Relaxed structures from a DFT study of these cases:
- Cl in place of one Si atom in the top plane of the Si/Ti-terminated C54-TiSi2(131) surface; axes a < b < c
- Cl in place of one Si atom 0.5 Å below the Si/Ti-terminated C54-TiSi2(131) surface; axes a < b < c
- Cl in place of one Si atom 2.8 Å below the Si/Ti-terminated C54-TiSi2(131) surface; axes a < b < c
- Cl in place of one Si atom 4.6 Å below the Si/Ti-terminated C54-TiSi2(131) surface; axes a < b < c

They can include metastable forms, forms that only their symmetry keeps from distorting, and reference structures, such as a clean host or a free molecule. Many lattices were held, and may come from another functional. Learned potentials proposed many of the starting structures, and made any amorphous part.

A slab (1 Cl, 39 Si and 20 Ti atoms), relaxed in rev-vdW-DF2 with the first 18 atoms held:
60
Lattice="8.3057 0 0 -4.139 8.8658 0 0 0 23.3" pbc="T T F"
Si -1.577 3.965 5.5
Si 1.216 3.954 5.54
Ti 3.972 3.96 5.52
Ti -2.25 8.393 5.52
Si 0.507 8.398 5.5
Si 3.299 8.387 5.54
Si 0.493 1.588 6.075
Si 3.285 1.577 6.115
Ti 6.042 1.582 6.095
Ti -0.18 6.015 6.095
Si 2.576 6.021 6.075
Si 5.368 6.01 6.115
Ti -0.194 3.316 7.821
Si 2.562 3.321 7.801
Si 5.355 3.31 7.841
Si -0.868 7.743 7.841
Ti 1.889 7.749 7.821
Si 4.646 7.754 7.801
Si 4.61 0.957 8.326
Si -1.615 5.39 8.321
Ti 1.866 0.94 8.368
Si 7.422 0.932 8.384
Si 1.198 5.367 8.384
Ti 3.947 5.375 8.359
Si 1.184 2.658 10.137
Ti 3.953 2.67 10.109
Si 6.705 2.668 10.092
Ti -2.267 7.105 10.11
Si 0.478 7.108 10.09
Si 3.265 7.099 10.123
Si 0.467 0.292 10.679
Si 3.253 0.294 10.704
Ti 5.999 0.292 10.694
Ti -0.214 4.735 10.68
Si 2.55 4.74 10.657
Si 5.33 4.735 10.675
Ti -0.214 2.039 12.399
Si 2.538 2.039 12.384
Si 5.313 2.014 12.433
Ti 1.871 6.474 12.404
Si 4.63 6.479 12.393
Si -0.889 6.466 12.459
Si -1.633 4.078 12.958
Ti 3.929 4.104 12.961
Ti -2.288 8.538 13.021
Si 0.433 8.512 13.018
Si 1.206 4.077 13.052
Si 3.305 8.497 13.064
Si 6.648 1.469 14.559
Ti -2.277 5.83 14.648
Si 0.389 5.867 14.561
Si 1.158 1.448 14.67
Si 3.271 5.831 14.7
Ti 3.956 1.385 14.782
Ti -0.258 3.463 15.218
Si 2.533 3.526 15.233
Ti 1.821 7.921 15.249
Si 4.563 7.901 15.233
Si 5.276 3.525 15.255
Cl 4.385 0.038 16.78

A slab (1 Cl, 39 Si and 20 Ti atoms), relaxed in rev-vdW-DF2 with the first 18 atoms held:
60
Lattice="8.3057 0 0 -4.139 8.8658 0 0 0 23.3" pbc="T T F"
Si -1.577 3.965 5.5
Si 1.216 3.954 5.54
Ti 3.972 3.96 5.52
Ti -2.25 8.393 5.52
Si 0.507 8.398 5.5
Si 3.299 8.387 5.54
Si 0.493 1.588 6.075
Si 3.285 1.577 6.115
Ti 6.042 1.582 6.095
Ti -0.18 6.015 6.095
Si 2.576 6.021 6.075
Si 5.368 6.01 6.115
Ti -0.194 3.316 7.821
Si 2.562 3.321 7.801
Si 5.355 3.31 7.841
Si -0.868 7.743 7.841
Ti 1.889 7.749 7.821
Si 4.646 7.754 7.801
Si 4.611 0.959 8.336
Si -1.614 5.393 8.307
Ti 1.869 0.939 8.363
Si 7.42 0.934 8.374
Si 1.203 5.362 8.388
Ti 3.947 5.374 8.363
Si 1.206 2.658 10.136
Ti 3.94 2.671 10.131
Si 6.709 2.656 10.083
Ti -2.265 7.108 10.099
Si 0.496 7.105 10.102
Si 3.271 7.104 10.127
Si 5.347 4.717 10.648
Si 0.474 0.306 10.65
Si 3.26 0.298 10.711
Ti 6.018 0.298 10.71
Ti -0.209 4.716 10.661
Si 2.558 4.755 10.663
Si 4.687 6.461 12.293
Ti -0.246 2.017 12.387
Si -0.861 6.436 12.421
Si 2.52 2.032 12.486
Si 5.326 2.02 12.47
Ti 1.894 6.458 12.503
Si 1.15 4.007 12.886
Si -1.648 4.06 12.902
Ti 3.918 4.131 13.033
Ti -2.258 8.507 12.971
Si 0.44 8.532 12.975
Si 3.367 8.507 13.058
Ti -2.245 5.797 14.617
Si 3.632 6.211 14.586
Ti 3.857 1.425 14.713
Si 6.675 1.363 14.71
Si 0.191 5.974 14.701
Si 2.103 4.567 15.033
Ti -0.209 3.408 15.181
Si 5.432 3.445 15.183
Ti 1.823 7.872 15.202
Si -3.521 8.16 15.289
Si -1.039 7.981 15.374
Cl 1.726 2.158 16.288

A slab (1 Cl, 39 Si and 20 Ti atoms), relaxed in rev-vdW-DF2 with the first 18 atoms held:
60
Lattice="8.3057 0 0 -4.139 8.8658 0 0 0 23.3" pbc="T T F"
Si -1.577 3.965 5.5
Si 1.216 3.954 5.54
Ti 3.972 3.96 5.52
Ti -2.25 8.393 5.52
Si 0.507 8.398 5.5
Si 3.299 8.387 5.54
Si 0.493 1.588 6.075
Si 3.285 1.577 6.115
Ti 6.042 1.582 6.095
Ti -0.18 6.015 6.095
Si 2.576 6.021 6.075
Si 5.368 6.01 6.115
Ti -0.194 3.316 7.821
Si 2.562 3.321 7.801
Si 5.355 3.31 7.841
Si -0.868 7.743 7.841
Ti 1.889 7.749 7.821
Si 4.646 7.754 7.801
Si 4.607 0.958 8.335
Si -1.612 5.388 8.32
Ti 1.868 0.939 8.364
Si 7.422 0.934 8.381
Si 1.2 5.365 8.388
Ti 3.948 5.375 8.363
Si 1.188 2.653 10.14
Ti 3.95 2.669 10.136
Si 6.707 2.666 10.085
Ti -2.267 7.11 10.103
Si 0.485 7.102 10.104
Si 3.272 7.093 10.133
Si 0.47 0.294 10.671
Si 3.249 0.299 10.715
Ti 6.018 0.29 10.689
Ti -0.205 4.714 10.677
Si 2.535 4.738 10.657
Si 5.349 4.733 10.673
Ti -0.24 2.022 12.395
Si 4.65 6.467 12.389
Si 2.487 2.038 12.5
Si 5.346 1.993 12.468
Si -0.864 6.431 12.452
Ti 1.898 6.464 12.459
Si -1.642 4.059 12.94
Ti 3.924 4.102 12.895
Si 1.168 4.065 13.035
Ti -2.274 8.515 12.992
Si 0.452 8.501 12.955
Si 3.352 8.516 13.102
Ti 3.926 1.358 14.68
Si 6.629 1.427 14.661
Ti -2.27 5.758 14.662
Si 0.348 5.876 14.662
Si 3.354 5.774 14.755
Si 2.546 3.495 15.116
Si -3.668 7.86 15.24
Ti 1.835 7.888 15.236
Si 5.189 3.488 15.253
Si -1.097 7.959 15.341
Ti -0.208 3.439 15.36
Cl -0.161 3.219 17.577

A slab (1 Cl, 39 Si and 20 Ti atoms), relaxed in rev-vdW-DF2 with the first 18 atoms held:
60
Lattice="8.3057 0 0 -4.139 8.8658 0 0 0 23.3" pbc="T T F"
Si -1.577 3.965 5.5
Si 1.216 3.954 5.54
Ti 3.972 3.96 5.52
Ti -2.25 8.393 5.52
Si 0.507 8.398 5.5
Si 3.299 8.387 5.54
Si 0.493 1.588 6.075
Si 3.285 1.577 6.115
Ti 6.042 1.582 6.095
Ti -0.18 6.015 6.095
Si 2.576 6.021 6.075
Si 5.368 6.01 6.115
Ti -0.194 3.316 7.821
Si 2.562 3.321 7.801
Si 5.355 3.31 7.841
Si -0.868 7.743 7.841
Ti 1.889 7.749 7.821
Si 4.646 7.754 7.801
Si 4.603 0.96 8.321
Si -1.614 5.391 8.316
Ti 1.864 0.94 8.365
Si 7.433 0.916 8.357
Si 1.205 5.362 8.382
Ti 3.949 5.376 8.368
Si 6.757 2.682 9.99
Si 1.202 2.656 10.127
Ti -2.279 7.106 10.097
Si 0.494 7.102 10.091
Si 3.262 7.103 10.144
Ti 3.99 2.653 10.155
Si 0.448 0.309 10.674
Si 3.237 0.278 10.679
Ti 5.996 0.328 10.732
Ti -0.192 4.713 10.698
Si 2.563 4.723 10.656
Si 5.362 4.742 10.691
Si 2.423 2.054 12.361
Si -0.959 6.449 12.362
Ti 1.898 6.427 12.433
Si 4.617 6.466 12.381
Ti -0.243 2.028 12.469
Cl 5.351 1.985 12.468
Ti 3.965 4.045 12.964
Si -1.457 4.222 13.006
Si 0.369 8.27 13.047
Ti -2.287 8.532 12.967
Si 1.239 4.071 13.112
Si 3.315 8.467 13.109
Ti 3.982 1.391 14.505
Ti -2.293 5.834 14.679
Si 3.317 5.808 14.722
Si 1.274 1.402 14.762
Si 0.357 5.887 14.761
Si 6.641 1.421 15.065
Ti -0.229 3.448 15.248
Ti 1.821 7.88 15.225
Si 2.6 3.429 15.3
Si 5.307 3.476 15.311
Si -3.682 7.949 15.263
Si -0.998 7.983 15.316

A slab (1 Cl, 39 Si and 20 Ti atoms), relaxed in rev-vdW-DF2 with the first 18 atoms held:
60
Lattice="8.3057 0 0 -4.139 8.8658 0 0 0 23.3" pbc="T T F"
Si -1.577 3.965 5.5
Si 1.216 3.954 5.54
Ti 3.972 3.96 5.52
Ti -2.25 8.393 5.52
Si 0.507 8.398 5.5
Si 3.299 8.387 5.54
Si 0.493 1.588 6.075
Si 3.285 1.577 6.115
Ti 6.042 1.582 6.095
Ti -0.18 6.015 6.095
Si 2.576 6.021 6.075
Si 5.368 6.01 6.115
Ti -0.194 3.316 7.821
Si 2.562 3.321 7.801
Si 5.355 3.31 7.841
Si -0.868 7.743 7.841
Ti 1.889 7.749 7.821
Si 4.646 7.754 7.801
Si -1.584 5.421 8.227
Si 7.446 0.896 8.301
Si 4.604 0.965 8.335
Ti 1.872 0.937 8.371
Si 1.211 5.36 8.369
Ti 3.966 5.372 8.431
Si 6.88 2.495 10.026
Si 1.213 2.663 10.146
Ti 3.98 2.74 10.135
Ti -2.279 7.07 10.124
Si 0.471 7.091 10.096
Si 3.243 7.132 10.148
Si 0.467 0.299 10.695
Si 3.256 0.316 10.69
Ti 5.989 0.287 10.703
Ti -0.279 4.716 10.685
Si 2.418 4.766 10.67
Cl 5.349 4.757 10.743
Ti -0.202 2.057 12.449
Si 2.551 2.085 12.404
Si 5.35 2.018 12.503
Si -0.864 6.458 12.509
Ti 1.869 6.482 12.483
Si 4.489 6.644 12.694
Ti 3.942 4.153 12.928
Si 0.425 8.531 12.956
Ti -2.289 8.582 12.972
Si -1.587 4.053 13.074
Si 1.207 4.083 13.099
Si 3.178 8.61 13.077
Ti 3.927 1.407 14.671
Ti -2.292 5.829 14.674
Si 0.349 5.877 14.697
Si 1.209 1.401 14.757
Si 6.558 1.478 14.752
Si 3.301 5.788 14.891
Si 4.584 7.911 15.239
Ti -0.257 3.448 15.293
Si 2.511 3.479 15.278
Si 5.171 3.561 15.327
Ti 1.786 7.891 15.252
Si -0.997 7.967 15.288
